Relaxed structures from a DFT study of HfCp(NMe2)3 adsorbed on 4H-SiC(0001), with one OH on each top Si atom

They can include metastable forms and reference structures, such as a clean host or a free molecule. Learned potentials proposed many of the starting structures, and made any amorphous part.

A slab (C59H47HfN3O12Si48), relaxed in r2SCAN+rVV10 with the first 36 atoms held:
170
Lattice="10.6518 0 0 -5.3259 9.2248 0 0 0 35" pbc="T T F"
H 0 0 5
H 5.326 0 5
H 2.663 1.538 5
H 7.989 1.538 5
H 0 3.075 5
H 5.326 3.075 5
H -2.663 4.613 5
H 2.663 4.613 5
H 0 6.15 5
H 5.326 6.15 5
H -2.663 7.688 5
H 2.663 7.688 5
C 0 0 6.098
C 5.326 0 6.098
C 2.663 1.537 6.098
C 7.989 1.537 6.098
C 0 3.075 6.098
C 5.326 3.075 6.098
C -2.663 4.612 6.098
C 2.663 4.612 6.098
C 0 6.15 6.098
C 5.326 6.15 6.098
C -2.663 7.687 6.098
C 2.663 7.687 6.098
Si 3.551 0 6.729
Si 8.877 0 6.729
Si 0.888 1.537 6.729
Si 6.213 1.537 6.729
Si -1.775 3.075 6.729
Si 3.551 3.075 6.729
Si 0.888 4.612 6.729
Si 6.213 4.612 6.729
Si -1.775 6.15 6.729
Si 3.551 6.15 6.729
Si -4.438 7.687 6.729
Si 0.888 7.687 6.729
C 3.551 0.001 8.617
C 8.877 0.001 8.617
C 0.888 1.536 8.617
C 6.214 1.536 8.617
C -1.775 3.076 8.617
C 3.551 3.076 8.616
C 0.888 4.611 8.617
C 6.214 4.611 8.617
C -1.775 6.151 8.617
C 3.551 6.151 8.617
C -4.438 7.686 8.617
C 0.888 7.686 8.617
Si 2.663 1.539 9.246
Si 7.99 1.539 9.246
Si 0 3.074 9.247
Si 5.326 3.073 9.244
Si -2.662 4.614 9.246
Si 2.663 4.614 9.246
Si 0 6.148 9.247
Si 5.327 6.148 9.246
Si -2.662 7.689 9.246
Si 2.664 7.689 9.246
Si -5.326 9.223 9.246
Si 0 9.223 9.246
C 2.663 1.542 11.129
C 7.99 1.541 11.129
C 0 3.071 11.13
C 5.326 3.07 11.126
C -2.662 4.617 11.13
C 2.663 4.616 11.129
C 0.001 6.145 11.131
C 5.327 6.146 11.129
C -2.662 7.692 11.13
C 2.664 7.691 11.128
C 0 9.219 11.129
C 5.327 9.221 11.13
Si 1.776 0.006 11.764
Si 7.101 0.005 11.762
Si -0.885 1.532 11.766
Si 4.438 1.531 11.761
Si 1.775 3.081 11.765
Si 7.101 3.082 11.76
Si -0.886 4.606 11.768
Si 4.439 4.606 11.761
Si -3.55 6.157 11.764
Si 1.777 6.156 11.764
Si -0.887 7.68 11.767
Si 4.439 7.681 11.764
C 7.105 3.092 13.648
C 1.782 0.017 13.656
C 7.106 0.015 13.652
C -0.879 1.523 13.66
C 4.442 1.522 13.652
C 1.779 3.091 13.658
C -0.882 4.596 13.663
C 4.446 4.596 13.651
C -3.544 6.167 13.656
C 1.782 6.166 13.653
C -0.882 7.669 13.662
C 4.444 7.671 13.656
Si 2.675 1.558 14.263
Si 8 1.558 14.254
Si 0.011 3.058 14.278
Si 5.338 3.056 14.258
Si -2.652 4.63 14.263
Si 2.678 4.631 14.261
Si 0.014 6.129 14.274
Si 5.338 6.13 14.264
Si -2.651 7.707 14.267
Si 2.675 7.706 14.264
Si -5.313 9.206 14.264
Si 0.012 9.208 14.261
O 2.774 1.633 15.915
O 8.097 1.639 15.895
O 0.147 3.008 15.924
O 5.426 2.976 15.911
O -2.568 4.695 15.91
O 2.797 4.699 15.909
O 5.443 6.05 15.913
O 0.185 6.082 15.909
O -2.569 7.795 15.92
O 2.786 7.79 15.914
O -5.202 9.119 15.914
O 0.106 9.152 15.912
H 1.985 2.032 16.318
H 7.299 1.993 16.313
H 4.618 2.604 16.302
H 1.993 5.05 16.326
H 7.285 5.08 16.302
H 4.648 5.68 16.329
H -3.36 8.217 16.295
H 1.985 8.151 16.326
H 4.657 8.738 16.323
H -0.702 8.802 16.32
H -0.655 2.768 16.418
H -0.535 5.757 16.475
H 8.712 0.623 18.041
H 6.402 3.761 18.01
H 0.059 7.654 18.002
H 0.367 1.341 18.134
H 1.606 6.059 18.056
H -3.474 6.328 18.081
H 7.432 1.63 18.712
H 1.305 4.43 18.667
H -1.554 7.482 18.706
C -0.505 7.218 18.837
C 8.447 1.27 18.885
C 6.681 4.314 18.896
C 1.111 5.488 18.854
C 7.086 5.668 18.932
N -0.318 5.779 18.882
N -1.264 2.368 19.027
C 0.085 1.82 19.083
H 0.823 2.592 19.312
Hf -1.544 4.307 19.672
H 8.434 0.639 19.789
H 1.609 5.76 19.797
H -0.14 7.71 19.754
H 0.167 1.055 19.871
C 6.711 3.816 20.223
C -3.287 6.006 20.278
H 6.468 2.81 20.531
H -2.937 6.965 20.634
C 7.13 4.863 21.077
N -0.53 4.101 21.436
H 0.035 6.12 21.551
H -1.034 2.083 21.718
H 7.263 4.796 22.146
C -0.066 5.243 22.193
C -0.668 2.94 22.288
H 0.295 2.66 22.739
H 0.915 5.047 22.652
H -0.756 5.504 23.014
H -1.37 3.118 23.12

A slab (C59H47HfN3O12Si48), relaxed in r2SCAN+rVV10 with the first 36 atoms held:
170
Lattice="10.6518 0 0 -5.3259 9.2248 0 0 0 35" pbc="T T F"
H 0 0 5
H 5.326 0 5
H 2.663 1.538 5
H 7.989 1.538 5
H 0 3.075 5
H 5.326 3.075 5
H -2.663 4.613 5
H 2.663 4.613 5
H 0 6.15 5
H 5.326 6.15 5
H -2.663 7.688 5
H 2.663 7.688 5
C 0 0 6.098
C 5.326 0 6.098
C 2.663 1.537 6.098
C 7.989 1.537 6.098
C 0 3.075 6.098
C 5.326 3.075 6.098
C -2.663 4.612 6.098
C 2.663 4.612 6.098
C 0 6.15 6.098
C 5.326 6.15 6.098
C -2.663 7.687 6.098
C 2.663 7.687 6.098
Si 3.551 0 6.729
Si 8.877 0 6.729
Si 0.888 1.537 6.729
Si 6.213 1.537 6.729
Si -1.775 3.075 6.729
Si 3.551 3.075 6.729
Si 0.888 4.612 6.729
Si 6.213 4.612 6.729
Si -1.775 6.15 6.729
Si 3.551 6.15 6.729
Si -4.438 7.687 6.729
Si 0.888 7.687 6.729
C 3.551 0.002 8.617
C 8.876 0.001 8.617
C 0.887 1.537 8.617
C 6.213 1.537 8.617
C -1.775 3.076 8.617
C 3.55 3.077 8.617
C 0.888 4.612 8.617
C 6.213 4.612 8.617
C -1.775 6.152 8.617
C 3.55 6.152 8.617
C -4.439 7.687 8.616
C 0.888 7.687 8.617
Si 5.326 -0.001 9.246
Si 2.662 1.54 9.246
Si 7.989 1.54 9.246
Si 0 3.074 9.247
Si 5.326 3.074 9.246
Si -2.663 4.614 9.246
Si 2.662 4.615 9.247
Si 0 6.148 9.246
Si 5.325 6.149 9.246
Si -2.663 7.69 9.245
Si 2.663 7.689 9.247
Si 5.325 9.223 9.246
C 2.662 1.544 11.129
C 7.989 1.543 11.13
C 0 3.072 11.13
C 5.326 3.072 11.128
C -2.663 4.617 11.129
C 2.662 4.618 11.131
C 0 6.146 11.13
C 5.325 6.147 11.129
C -2.664 7.693 11.126
C 2.662 7.692 11.131
C 0 9.222 11.13
C 5.325 9.221 11.129
Si 1.774 0.007 11.761
Si 7.102 0.006 11.766
Si 4.437 1.534 11.762
Si 9.764 1.532 11.764
Si 1.775 3.084 11.767
Si 7.101 3.083 11.764
Si -0.888 4.607 11.765
Si 4.438 4.608 11.765
Si -3.551 6.157 11.761
Si 1.775 6.157 11.768
Si -0.889 7.682 11.76
Si 4.437 7.682 11.766
C -0.886 7.671 13.648
C 1.778 0.018 13.652
C 7.108 0.017 13.659
C 4.442 1.524 13.653
C 9.769 1.522 13.656
C 1.779 3.094 13.662
C 7.106 3.093 13.656
C -0.883 4.597 13.657
C 4.443 4.598 13.654
C -3.545 6.168 13.652
C 1.779 6.168 13.663
C 4.441 7.672 13.658
Si 2.674 1.556 14.261
Si 8 1.558 14.264
Si 0.01 3.057 14.268
Si 5.336 3.058 14.264
Si -2.652 4.634 14.264
Si 2.675 4.635 14.275
Si 0.01 6.134 14.264
Si 5.339 6.132 14.262
Si -2.653 7.708 14.258
Si 2.673 7.706 14.279
Si -5.316 9.206 14.263
Si 0.009 9.205 14.254
O 2.767 1.615 15.913
O 8.112 1.645 15.914
O 0.094 2.971 15.92
O 5.447 2.974 15.914
O -2.548 4.714 15.914
O 2.84 4.684 15.91
O 0.093 6.071 15.911
O 5.457 6.064 15.91
O -2.567 7.79 15.91
O 2.807 7.76 15.925
O -5.217 9.131 15.916
O 0.108 9.125 15.894
H 1.959 1.968 16.319
H 7.318 2.026 16.323
H -0.697 2.552 16.299
H 4.645 2.618 16.327
H 7.309 5.085 16.33
H -0.703 5.681 16.305
H 4.655 5.71 16.327
H -3.375 8.163 16.3
H 4.646 8.733 16.318
H -0.689 8.771 16.315
H 2.006 8.01 16.414
H 2.119 5.018 16.469
H 6.093 0.968 18.02
H 2.634 3.134 18.014
H -1.605 7.07 17.995
H 8.388 0.205 18.128
H -0.869 4.493 18.114
H 4.219 4.697 18.067
H 3.943 6.34 18.649
H 1.036 3.334 18.745
H -0.533 9.218 18.7
C 5.815 0.333 18.87
C 2.091 3.584 18.856
N 2.3 5.021 18.889
C 3.733 5.288 18.856
C -1.333 6.53 18.891
C -0.95 5.171 18.953
N 1.406 8.443 19.022
C 2.767 8.962 19.078
H 3.487 8.175 19.314
Hf 1.094 6.511 19.674
H 5.816 0.973 19.769
H 2.465 3.092 19.769
H 4.227 5.026 19.804
H 8.189 0.504 19.863
C -1.299 7.051 20.209
C -0.678 4.852 20.305
H -1.528 8.065 20.5
H -0.344 3.895 20.68
C -0.897 6.013 21.083
N 2.105 6.712 21.439
H 2.638 4.685 21.567
H 1.633 8.739 21.71
C 2.543 5.566 22.206
H -0.766 6.097 22.151
C 1.981 7.879 22.285
H 3.521 5.747 22.675
H 2.945 8.145 22.743
H 1.839 5.318 23.019
H 1.27 7.716 23.113

A slab (C59H47HfN3O12Si48), relaxed in r2SCAN+rVV10 with the first 36 atoms held:
170
Lattice="10.6518 0 0 -5.3259 9.2248 0 0 0 35" pbc="T T F"
H 0 0 5
H 5.326 0 5
H 2.663 1.538 5
H 7.989 1.538 5
H 0 3.075 5
H 5.326 3.075 5
H -2.663 4.613 5
H 2.663 4.613 5
H 0 6.15 5
H 5.326 6.15 5
H -2.663 7.688 5
H 2.663 7.688 5
C 0 0 6.098
C 5.326 0 6.098
C 2.663 1.537 6.098
C 7.989 1.537 6.098
C 0 3.075 6.098
C 5.326 3.075 6.098
C -2.663 4.612 6.098
C 2.663 4.612 6.098
C 0 6.15 6.098
C 5.326 6.15 6.098
C -2.663 7.687 6.098
C 2.663 7.687 6.098
Si 3.551 0 6.729
Si 8.877 0 6.729
Si 0.888 1.537 6.729
Si 6.213 1.537 6.729
Si -1.775 3.075 6.729
Si 3.551 3.075 6.729
Si 0.888 4.612 6.729
Si 6.213 4.612 6.729
Si -1.775 6.15 6.729
Si 3.551 6.15 6.729
Si -4.438 7.687 6.729
Si 0.888 7.687 6.729
C 3.551 0 8.617
C 8.877 0 8.616
C 0.889 1.535 8.617
C 6.214 1.536 8.617
C -1.775 3.075 8.617
C 3.551 3.076 8.617
C 0.888 4.611 8.617
C 6.214 4.61 8.617
C -1.774 6.15 8.617
C 3.551 6.15 8.617
C -4.438 7.685 8.617
C 0.888 7.686 8.617
Si 2.664 1.539 9.246
Si 7.989 1.538 9.246
Si 0.001 3.073 9.245
Si 5.326 3.072 9.246
Si -2.662 4.613 9.246
Si 2.664 4.614 9.246
Si 0.001 6.147 9.247
Si 5.327 6.147 9.247
Si -2.662 7.688 9.246
Si 2.664 7.688 9.246
Si 0 9.223 9.247
Si 5.326 9.222 9.245
C 2.665 1.541 11.13
C 7.99 1.541 11.129
C 0.001 3.07 11.128
C 5.327 3.069 11.129
C -2.662 4.616 11.129
C 2.665 4.616 11.13
C 0.001 6.144 11.13
C 5.327 6.143 11.131
C -2.661 7.69 11.128
C 2.664 7.69 11.129
C 0.001 9.22 11.13
C 5.326 9.218 11.126
Si 1.776 0.004 11.76
Si 7.102 0.004 11.764
Si 4.441 1.531 11.768
Si 9.766 1.529 11.761
Si 1.776 3.082 11.762
Si 7.101 3.081 11.763
Si -0.887 4.604 11.765
Si 4.44 4.603 11.767
Si -3.549 6.155 11.765
Si 1.777 6.155 11.766
Si -0.886 7.68 11.765
Si 4.439 7.679 11.764
C 1.78 0.013 13.647
C 7.108 0.014 13.655
C 4.446 1.52 13.663
C 9.773 1.518 13.651
C 1.78 3.092 13.652
C 7.106 3.091 13.652
C -0.881 4.593 13.658
C 4.445 4.591 13.66
C -3.544 6.166 13.657
C 1.782 6.165 13.659
C -0.879 7.669 13.658
C 4.444 7.668 13.656
Si 2.672 1.554 14.255
Si 8.003 1.556 14.253
Si 0.013 3.052 14.264
Si 5.34 3.053 14.278
Si -2.651 4.63 14.264
Si 2.676 4.629 14.267
Si 0.014 6.128 14.267
Si 5.338 6.128 14.265
Si -2.649 7.708 14.262
Si 2.677 7.705 14.267
Si -5.312 9.202 14.262
Si 0.015 9.204 14.269
O 2.744 1.621 15.899
O 8.098 1.642 15.899
O 0.115 2.967 15.914
O 5.503 2.997 15.922
O -2.549 4.709 15.915
O 2.788 4.699 15.915
O 0.114 6.05 15.917
O 5.442 6.055 15.911
O -2.543 7.8 15.911
O 2.781 7.783 15.915
O -5.205 9.132 15.912
O 0.127 9.129 15.919
H 1.928 1.969 16.292
H 7.304 2.051 16.282
H -0.662 2.553 16.321
H 1.991 5.056 16.339
H 7.301 5.07 16.327
H -0.69 5.69 16.324
H 4.671 5.653 16.34
H 1.977 8.141 16.324
H -3.332 8.195 16.315
H -0.679 8.786 16.337
H 4.656 8.759 16.332
H 4.741 2.711 16.449
H 6.792 6.629 17.907
H 3.323 0.7 18.004
H 8.272 3.262 17.992
H 6.88 0.967 18.125
H 2.346 2.929 18.075
H -2.761 5.432 18.604
H 4.416 6.662 18.575
C 7.043 6.079 18.824
H 4.786 0.342 18.935
C 3.859 0.914 18.938
C 7.959 2.759 18.895
C 7.226 1.552 18.965
C 2.864 3.073 19.031
N 4.116 2.333 19.09
H 3.032 4.147 19.135
N 5.904 5.325 19.311
C 4.793 6.243 19.521
H -3.281 6.827 19.564
H 3.232 0.532 19.762
H 2.174 2.764 19.833
Hf 5.7 3.364 19.909
H 3.965 5.753 20.038
H 5.104 7.095 20.146
C 8.183 3.209 20.221
C 6.994 1.258 20.329
H -1.949 4.112 20.506
H 6.445 0.411 20.715
C 7.592 2.279 21.107
H 3.604 2.031 21.731
N 4.842 3.725 21.729
H 5.989 5.441 22.105
H 7.586 2.342 22.185
C 3.994 2.78 22.423
C 5.353 4.729 22.637
H 3.137 3.284 22.895
H 4.535 5.295 23.108
H 4.534 2.252 23.227
H 5.947 4.287 23.454

A slab (C59H47HfN3O12Si48), relaxed in r2SCAN+rVV10 with the first 36 atoms held:
170
Lattice="10.6518 0 0 -5.3259 9.2248 0 0 0 35" pbc="T T F"
H 0 0 5
H 5.326 0 5
H 2.663 1.538 5
H 7.989 1.538 5
H 0 3.075 5
H 5.326 3.075 5
H -2.663 4.613 5
H 2.663 4.613 5
H 0 6.15 5
H 5.326 6.15 5
H -2.663 7.688 5
H 2.663 7.688 5
C 0 0 6.098
C 5.326 0 6.098
C 2.663 1.537 6.098
C 7.989 1.537 6.098
C 0 3.075 6.098
C 5.326 3.075 6.098
C -2.663 4.612 6.098
C 2.663 4.612 6.098
C 0 6.15 6.098
C 5.326 6.15 6.098
C -2.663 7.687 6.098
C 2.663 7.687 6.098
Si 3.551 0 6.729
Si 8.877 0 6.729
Si 0.888 1.537 6.729
Si 6.213 1.537 6.729
Si -1.775 3.075 6.729
Si 3.551 3.075 6.729
Si 0.888 4.612 6.729
Si 6.213 4.612 6.729
Si -1.775 6.15 6.729
Si 3.551 6.15 6.729
Si -4.438 7.687 6.729
Si 0.888 7.687 6.729
C 3.551 0.001 8.617
C 8.877 0.001 8.617
C 0.887 1.536 8.617
C 6.214 1.536 8.617
C -1.775 3.076 8.617
C 3.551 3.076 8.617
C 0.888 4.611 8.617
C 6.214 4.612 8.617
C -1.775 6.151 8.617
C 3.551 6.151 8.617
C -4.438 7.686 8.617
C 0.888 7.686 8.617
Si 2.663 1.539 9.245
Si 7.989 1.539 9.246
Si 0 3.073 9.246
Si 5.326 3.073 9.246
Si -2.663 4.614 9.246
Si 2.663 4.614 9.246
Si 0.001 6.148 9.246
Si 5.327 6.149 9.247
Si -2.663 7.688 9.247
Si 2.664 7.689 9.246
Si 0 9.223 9.245
Si 5.326 9.223 9.246
C 2.663 1.542 11.127
C 7.989 1.542 11.129
C 0 3.07 11.129
C 5.326 3.071 11.129
C -2.663 4.617 11.13
C 2.663 4.617 11.129
C 0.001 6.145 11.128
C 5.327 6.146 11.131
C -2.663 7.691 11.132
C 2.664 7.692 11.13
C 0.001 9.22 11.128
C 5.326 9.22 11.129
Si 1.775 0.007 11.763
Si 7.102 0.006 11.764
Si 4.438 1.53 11.76
Si 9.764 1.531 11.764
Si 1.776 3.082 11.763
Si 7.102 3.081 11.764
Si -0.888 4.607 11.763
Si 4.439 4.607 11.763
Si -3.55 6.155 11.77
Si 1.776 6.157 11.764
Si -0.886 7.681 11.763
Si 4.439 7.681 11.767
C 1.78 0.018 13.653
C 7.107 0.017 13.656
C 4.442 1.519 13.65
C 9.77 1.52 13.655
C 1.781 3.092 13.656
C 7.107 3.091 13.655
C -0.884 4.596 13.652
C 4.444 4.597 13.653
C -3.544 6.165 13.667
C 1.78 6.167 13.655
C -0.88 7.67 13.654
C 4.444 7.67 13.66
Si 2.675 1.557 14.262
Si 8.002 1.556 14.267
Si 0.011 3.056 14.261
Si 5.336 3.054 14.251
Si -2.65 4.627 14.272
Si 2.676 4.633 14.263
Si 0.01 6.129 14.263
Si 5.337 6.13 14.275
Si -2.649 7.71 14.262
Si 2.675 7.707 14.267
Si -5.313 9.206 14.266
Si 0.012 9.206 14.263
O 2.786 1.633 15.912
O 8.115 1.619 15.915
O 0.123 2.989 15.908
O 5.432 2.973 15.898
O -2.496 4.661 15.917
O 2.784 4.714 15.912
O 0.098 6.041 15.913
O 5.422 6.051 15.923
O -2.539 7.812 15.906
O 2.766 7.782 15.918
O -5.199 9.133 15.915
O 0.115 9.135 15.914
H 1.988 1.99 16.333
H 7.322 1.973 16.346
H 4.633 2.593 16.297
H -0.694 2.703 16.346
H 1.994 5.096 16.326
H -0.652 5.559 16.3
H 4.621 5.674 16.322
H -3.316 8.224 16.317
H 1.973 8.172 16.319
H -0.699 8.803 16.325
H 4.653 8.783 16.336
H 7.353 4.838 16.43
H -1.208 6.998 17.937
H 1.077 4.026 17.963
H 6.166 2.045 18.099
H 4.803 3.985 18.066
H -3.873 6.861 18.086
H -0.094 1.97 18.645
H 0.545 5.598 18.576
C 0.69 4.552 18.846
C -1.784 6.975 18.849
H 7.713 2.033 18.95
C -3.195 6.919 18.926
C 6.682 2.393 19.005
C 5.258 4.295 19.016
N 6.63 3.842 19.124
H 5.192 5.381 19.076
N -0.54 3.944 19.317
C -0.294 2.531 19.573
H 1.476 4.503 19.618
H 4.631 3.877 19.82
H 6.196 1.893 19.858
Hf -2.346 4.735 19.917
H -1.141 2.065 20.081
H 0.586 2.398 20.222
C -1.273 6.99 20.171
C -3.555 6.897 20.294
H -0.23 7.017 20.449
H 6.093 6.838 20.691
C -2.368 6.945 21.065
H 6.151 3.486 21.77
N 8.217 3.839 21.753
H -0.383 4.103 22.113
H -2.309 6.936 22.143
C 6.998 3.51 22.458
C -1.301 3.856 22.653
H 7.071 2.524 22.942
H -1.156 2.876 23.131
H 6.769 4.239 23.253
H -1.425 4.593 23.464
